Relaxed structures: amorphous Al0.8Ca0.2O1.02N0.25 on GaN

The learned potential PET-MAD made the insulator by melting and quenching. DFT then relaxed each cell, the stacks only partly.

A periodic stack with two interfaces, and hydrogen caps where the channel is cut (Al47Ca12Ga120H18N137O66), relaxed in r2SCAN:
400
Lattice="9.5674 5.5237 0 -9.5674 5.5237 0 0 0 48.7122" pbc="T T T"
Ga 4.756 8.261 0.044
Ga -3.232 5.504 0.06
Ga 1.64 2.704 0.232
Ga -0.005 5.536 0.29
N -0.013 1.847 0.579
N -1.601 4.571 0.596
N 1.587 4.578 0.625
N 4.75 4.566 0.63
N 0.028 7.374 0.645
N 6.374 7.352 0.635
N -1.608 10.097 0.609
N 3.261 1.887 0.698
N -7.993 4.637 0.657
N -4.819 4.606 0.66
N -3.131 7.327 0.674
N 3.174 7.368 0.681
Ga -0.017 1.83 2.577
Ga -7.978 4.609 2.572
Ga -4.798 4.602 2.593
Ga -1.612 4.586 2.604
Ga 1.612 4.604 2.632
Ga 4.783 4.595 2.566
Ga -6.35 7.364 2.625
Ga -3.18 7.367 2.595
Ga 0.006 7.395 2.604
Ga 3.184 7.372 2.59
Ga 6.373 7.359 2.572
Ga -1.599 10.123 2.557
N 0 0 3.237
N -4.784 2.762 3.237
N -1.595 2.762 3.237
N 1.595 2.762 3.237
N 4.784 2.762 3.237
N -6.378 5.524 3.237
N -3.189 5.524 3.237
N 0 5.524 3.237
N 3.189 5.524 3.237
N 6.378 5.524 3.237
N -1.595 8.286 3.237
N 1.595 8.286 3.237
Ga 0 0 5.194
Ga -4.784 2.762 5.194
Ga -1.595 2.762 5.194
Ga 1.595 2.762 5.194
Ga 4.784 2.762 5.194
Ga -6.378 5.524 5.194
Ga -3.189 5.524 5.194
Ga 0 5.524 5.194
Ga 3.189 5.524 5.194
Ga 6.378 5.524 5.194
Ga -1.595 8.286 5.194
Ga 1.595 8.286 5.194
N -3.189 1.841 5.835
N 0 1.841 5.835
N 3.189 1.841 5.835
N -7.973 4.603 5.835
N -4.784 4.603 5.835
N -1.595 4.603 5.835
N 1.595 4.603 5.835
N 4.784 4.603 5.835
N 7.973 4.603 5.835
N -3.189 7.365 5.835
N 0 7.365 5.835
N 3.189 7.365 5.835
Ga -3.189 1.841 7.792
Ga 0 1.841 7.792
Ga 3.189 1.841 7.792
Ga -7.973 4.603 7.792
Ga -4.784 4.603 7.792
Ga -1.595 4.603 7.792
Ga 1.595 4.603 7.792
Ga 4.784 4.603 7.792
Ga 7.973 4.603 7.792
Ga -3.189 7.365 7.792
Ga 0 7.365 7.792
Ga 3.189 7.365 7.792
N 0 0 8.432
N -4.784 2.762 8.432
N -1.595 2.762 8.432
N 1.595 2.762 8.432
N 4.784 2.762 8.432
N -6.378 5.524 8.432
N -3.189 5.524 8.432
N 0 5.524 8.432
N 3.189 5.524 8.432
N 6.378 5.524 8.432
N -1.595 8.286 8.432
N 1.595 8.286 8.432
Ga 0 0 10.389
Ga -4.784 2.762 10.389
Ga -1.595 2.762 10.389
Ga 1.595 2.762 10.389
Ga 4.784 2.762 10.389
Ga -6.378 5.524 10.389
Ga -3.189 5.524 10.389
Ga 0 5.524 10.389
Ga 3.189 5.524 10.389
Ga 6.378 5.524 10.389
Ga -1.595 8.286 10.389
Ga 1.595 8.286 10.389
N -3.189 1.841 11.029
N 0 1.841 11.029
N 3.189 1.841 11.029
N -7.973 4.603 11.029
N -4.784 4.603 11.029
N -1.595 4.603 11.029
N 1.595 4.603 11.029
N 4.784 4.603 11.029
N 7.973 4.603 11.029
N -3.189 7.365 11.029
N 0 7.365 11.029
N 3.189 7.365 11.029
H -3.189 1.841 12.049
H 0 1.841 12.049
H 3.189 1.841 12.049
H -7.973 4.603 12.049
H -1.595 4.603 12.049
H 4.784 4.603 12.049
H -3.189 7.365 12.049
H 0 7.365 12.049
H 3.189 7.365 12.049
H -3.189 1.841 16.009
H 0 1.841 16.009
H 3.189 1.841 16.009
H -7.973 4.603 16.009
H -1.595 4.603 16.009
H 4.784 4.603 16.009
H -3.189 7.365 16.009
H 0 7.365 16.009
H 3.189 7.365 16.009
N -3.189 1.841 17.029
N 0 1.841 17.029
N 3.189 1.841 17.029
N -7.973 4.603 17.029
N -4.784 4.603 17.029
N -1.595 4.603 17.029
N 1.595 4.603 17.029
N 4.784 4.603 17.029
N 7.973 4.603 17.029
N -3.189 7.365 17.029
N 0 7.365 17.029
N 3.189 7.365 17.029
Ga 0 0 17.669
Ga -4.784 2.762 17.669
Ga -1.595 2.762 17.669
Ga 1.595 2.762 17.669
Ga 4.784 2.762 17.669
Ga -6.378 5.524 17.669
Ga -3.189 5.524 17.669
Ga 0 5.524 17.669
Ga 3.189 5.524 17.669
Ga 6.378 5.524 17.669
Ga -1.595 8.286 17.669
Ga 1.595 8.286 17.669
N 0 0 19.626
N -4.784 2.762 19.626
N -1.595 2.762 19.626
N 1.595 2.762 19.626
N 4.784 2.762 19.626
N -6.378 5.524 19.626
N -3.189 5.524 19.626
N 0 5.524 19.626
N 3.189 5.524 19.626
N 6.378 5.524 19.626
N -1.595 8.286 19.626
N 1.595 8.286 19.626
Ga -3.189 1.841 20.266
Ga 0 1.841 20.266
Ga 3.189 1.841 20.266
Ga -7.973 4.603 20.266
Ga -4.784 4.603 20.266
Ga -1.595 4.603 20.266
Ga 1.595 4.603 20.266
Ga 4.784 4.603 20.266
Ga 7.973 4.603 20.266
Ga -3.189 7.365 20.266
Ga 0 7.365 20.266
Ga 3.189 7.365 20.266
N -3.189 1.841 22.223
N 0 1.841 22.223
N 3.189 1.841 22.223
N -7.973 4.603 22.223
N -4.784 4.603 22.223
N -1.595 4.603 22.223
N 1.595 4.603 22.223
N 4.784 4.603 22.223
N 7.973 4.603 22.223
N -3.189 7.365 22.223
N 0 7.365 22.223
N 3.189 7.365 22.223
Ga 0 0 22.863
Ga -4.784 2.762 22.863
Ga -1.595 2.762 22.863
Ga 1.595 2.762 22.863
Ga 4.784 2.762 22.863
Ga -6.378 5.524 22.863
Ga -3.189 5.524 22.863
Ga 0 5.524 22.863
Ga 3.189 5.524 22.863
Ga 6.378 5.524 22.863
Ga -1.595 8.286 22.863
Ga 1.595 8.286 22.863
N 0 0 24.82
N -4.784 2.762 24.82
N -1.595 2.762 24.82
N 1.595 2.762 24.82
N 4.784 2.762 24.82
N -6.378 5.524 24.82
N -3.189 5.524 24.82
N 0 5.524 24.82
N 3.189 5.524 24.82
N 6.378 5.524 24.82
N -1.595 8.286 24.82
N 1.595 8.286 24.82
Ga 0.001 1.852 25.445
Ga 3.198 1.857 25.43
Ga -7.981 4.612 25.395
Ga -4.775 4.608 25.42
Ga 3.198 7.35 25.417
Ga 6.387 7.355 25.429
Ga -1.596 4.614 25.514
Ga 1.589 4.621 25.528
Ga 4.788 4.604 25.492
Ga 7.963 4.599 25.473
Ga -0.027 7.337 25.506
Ga -3.191 7.372 25.528
N 3.214 1.861 27.345
N -4.794 4.608 27.336
N 6.382 7.351 27.341
N 1.564 10.12 27.334
N 0.003 1.886 27.369
N 4.802 4.621 27.422
N 3.181 7.37 27.364
N -1.603 10.118 27.408
N -1.624 4.635 27.486
N 1.584 4.65 27.509
N -3.167 7.387 27.517
N -0.013 7.3 27.576
Ga 1.59 8.281 27.764
Ga -4.765 2.764 27.893
Ga -6.387 5.539 27.866
Ga -0.025 0.028 27.994
Ga -1.627 2.768 28.001
Ga 1.618 2.78 27.984
Ga 4.775 2.788 28.119
Ga -3.251 5.523 28.132
Ga 6.397 5.532 28.073
Ga 3.226 5.57 28.176
Ga -1.578 8.33 28.203
Ga -0.043 5.406 28.377
O -6.54 5.432 29.707
O 4.73 8.315 29.73
N 0.044 0.146 29.843
O 1.939 2.625 29.813
O -1.726 2.668 29.822
O -3.735 5.467 29.907
O 6.529 5.901 29.92
O 4.657 2.906 29.954
N 3.477 5.631 30.03
O -1.446 8.517 30.053
O -0.212 5.036 30.25
Al -5.147 4.484 30.404
Al -7.894 6.465 30.356
Al 4.961 6.664 30.527
Al 3.253 3.82 30.579
Al -1.421 1.055 30.689
Al -0.312 9.622 30.882
Al -1.108 3.706 31.136
Ca -3.269 7.437 31.159
O 1.15 8.886 31.461
Ca 1.598 6.094 31.805
O -0.524 2.148 31.88
O 2.621 4.038 32.14
N -5.57 4.062 32.077
O 8.466 5.248 32.12
O -7.771 6.181 32.055
O 5.569 7.016 32.154
O -2.422 4.131 32.322
Al -7.308 4.399 32.447
Al -4.106 3.201 32.649
Al 0.228 0.789 33.009
O -3.647 8.557 32.995
Ca 6.531 5.122 33.429
Ca 2.791 2.531 33.723
O 0.939 6.447 33.832
O 1.176 10.194 33.892
Al -2.334 4.517 34.124
O -3.822 3.464 34.351
O -5.985 5.967 34.405
O 0.442 1.62 34.483
Al -3.165 8.056 34.624
N -2.868 6.198 34.852
Ca 0.425 8.313 35.015
Al 0.82 5.248 35.088
O -2.022 9.319 35.051
N -0.86 4.262 35.167
Al -7.269 5.142 35.245
N 1.958 3.862 35.477
Al -4.671 6.234 35.516
O -4.77 8.043 35.58
O 2.865 8.962 35.564
Al 0.343 2.846 35.741
Al -4.947 3.304 35.74
Al -1.632 5.709 36.261
Al 3.532 3.648 36.454
O 0.13 6.294 36.46
O -4.715 4.927 36.691
O 4.496 5.042 36.763
O -7.508 5.867 36.768
N -4.061 2.389 36.99
O 0.282 8.903 37.291
Ca -1.916 9.809 37.27
O 0.258 2.395 37.448
O -2.051 7.337 37.352
O -2.214 4.807 37.802
Al 4.942 6.383 37.766
O 3.1 2.702 37.91
Al -3.762 3.924 37.88
Al -0.225 7.365 37.862
Ca 2.439 9.384 38.02
Al 1.633 1.445 38.131
O 6.362 5.714 38.719
Al -2.3 6.318 38.813
O 3.693 7.127 38.869
Ca 0.033 4.115 39.011
O -8.146 5.502 39.214
Al 2.977 3.631 39.428
O 1.99 5.076 39.414
N -0.603 6.419 39.382
O -4.339 4.088 39.534
O 1.627 2.466 39.907
O -3.61 6.531 39.875
Al 2.395 6.693 39.981
Al 6.535 4.699 40.136
N 4.644 3.908 40.263
Al 0.511 9.994 40.315
N 1.333 8.237 40.424
N -1.338 9.389 40.365
Ca 5.185 7.614 40.572
Al -4.471 7.744 40.743
Al -0.447 7.583 40.79
Al -4.665 5.16 40.943
Al 1.913 1.339 41.304
N -5.798 6.614 41.398
O 3.38 6.418 41.487
O 6.159 5.71 41.584
O -8.853 5.568 41.746
Al 4.472 5.055 41.804
O -5.313 3.665 41.998
O -3.692 8.011 42.33
O -3.487 5.277 42.381
N -0.809 6.847 42.454
Ca 2.299 8.166 42.628
O 2.093 2.563 42.661
Ca 8.165 4.91 42.681
Al -2.601 6.766 42.815
Al 3.938 2.426 42.97
O 4.228 4.195 43.253
Al -4.512 4.272 43.428
Al -0.602 5.749 43.944
N -0.399 3.921 44.007
Al 1.239 3.068 44.113
N -1.468 0.999 44.534
O -3.304 3.472 44.524
Al -1.65 2.826 44.586
O -2.346 6.504 44.591
O -5.371 7.374 44.608
O 0.019 9.528 44.613
O 2.959 7.23 44.665
O 1.454 1.273 44.877
N -5.647 4.54 44.918
O 2.161 4.219 45.045
Al 0.107 0.178 45.13
O 0.4 6.515 45.221
Al -6.439 6.213 45.337
Ca 4.43 4.159 45.486
Al 2.077 5.908 45.477
Al 0.098 8.209 45.804
Al 3.13 8.547 45.822
Al -4.076 4.152 45.971
Al -2.94 7.082 46.137
Al 7.521 6.393 46.251
O -1.948 2.614 46.757
O -1.432 7.891 46.816
N 1.589 8.518 46.802
O -4.963 2.975 46.94
O -3.294 5.46 46.9
O 6.187 5.509 46.87
O 3.069 5.635 46.919
O 9.097 5.682 46.871
O -4.147 8.143 46.904
O -6.686 6.163 47.052
Ga -1.636 2.74 48.582
Ga -4.693 8.253 48.647
Ga 1.636 8.324 48.608
Ga 0 11.013 48.632
Ga 6.319 5.479 48.682
Ga -6.41 5.559 48.692
Ga 3.2 5.56 48.681
Ga -1.575 8.265 48.658
